Relaxed point defects in Cd2Rh5SiB2 (P4/mbm)

Each is one defect in a periodic cell, named by the atoms that it adds and removes. Nearby atoms may have rearranged, and its site needn't be the most stable one. Unless it was free, the lattice is the bulk crystal's, which may come from another functional.

One interstitial H atom (B12Cd12HRh30Si6), relaxed in r2SCAN with the lattice free:
61
Lattice="0 0 8.6446 9.4806 0.0025 0 0.0025 9.4699 0" pbc="T T T"
Rh 4.751 0.031 1.436
Rh 7.516 0.672 1.436
Rh 0.664 2.012 1.436
Rh 5.477 2.755 1.436
H 3.828 2.852 1.436
Rh 2.736 4.101 1.436
Rh 0.007 4.762 1.436
Rh 6.733 5.412 1.436
Rh 4.093 6.738 1.436
Rh 8.829 7.501 1.436
Rh 1.999 8.819 1.436
Si 0.003 0.012 2.878
B 5.944 1.185 2.89
Cd 3.009 1.605 2.93
Cd 7.839 3.085 2.886
B 1.179 3.56 2.892
Si 4.772 4.787 2.915
B 8.306 5.94 2.876
Cd 1.677 6.424 2.88
Cd 6.422 7.822 2.876
B 3.569 8.298 2.877
Rh 4.75 0.014 4.319
Rh 7.497 0.677 4.32
Rh 0.653 2 4.326
Rh 5.416 2.767 4.313
Rh 2.763 4.085 4.311
Rh 0.016 4.754 4.319
Rh 6.752 5.416 4.318
Rh 4.089 6.74 4.318
Rh 8.829 7.502 4.317
Rh 1.994 8.813 4.323
Si 0.007 0.006 5.758
B 5.934 1.204 5.758
Cd 3.086 1.692 5.758
Cd 7.816 3.091 5.758
B 1.197 3.568 5.758
Si 4.754 4.749 5.758
B 8.314 5.946 5.758
Cd 1.686 6.409 5.758
Cd 6.421 7.818 5.758
B 3.559 8.308 5.758
Rh 4.75 0.014 7.197
Rh 7.497 0.677 7.196
Rh 0.653 2 7.19
Rh 5.416 2.767 7.202
Rh 2.763 4.085 7.205
Rh 0.016 4.754 7.197
Rh 6.751 5.416 7.198
Rh 4.089 6.74 7.197
Rh 8.829 7.502 7.199
Rh 1.994 8.813 7.192
Si 0.003 0.012 8.638
B 5.944 1.185 8.625
Cd 3.009 1.605 8.585
Cd 7.839 3.085 8.63
B 1.179 3.56 8.624
Si 4.772 4.787 8.601
B 8.306 5.94 8.64
Cd 1.677 6.424 8.636
Cd 6.422 7.822 8.64
B 3.569 8.298 8.639
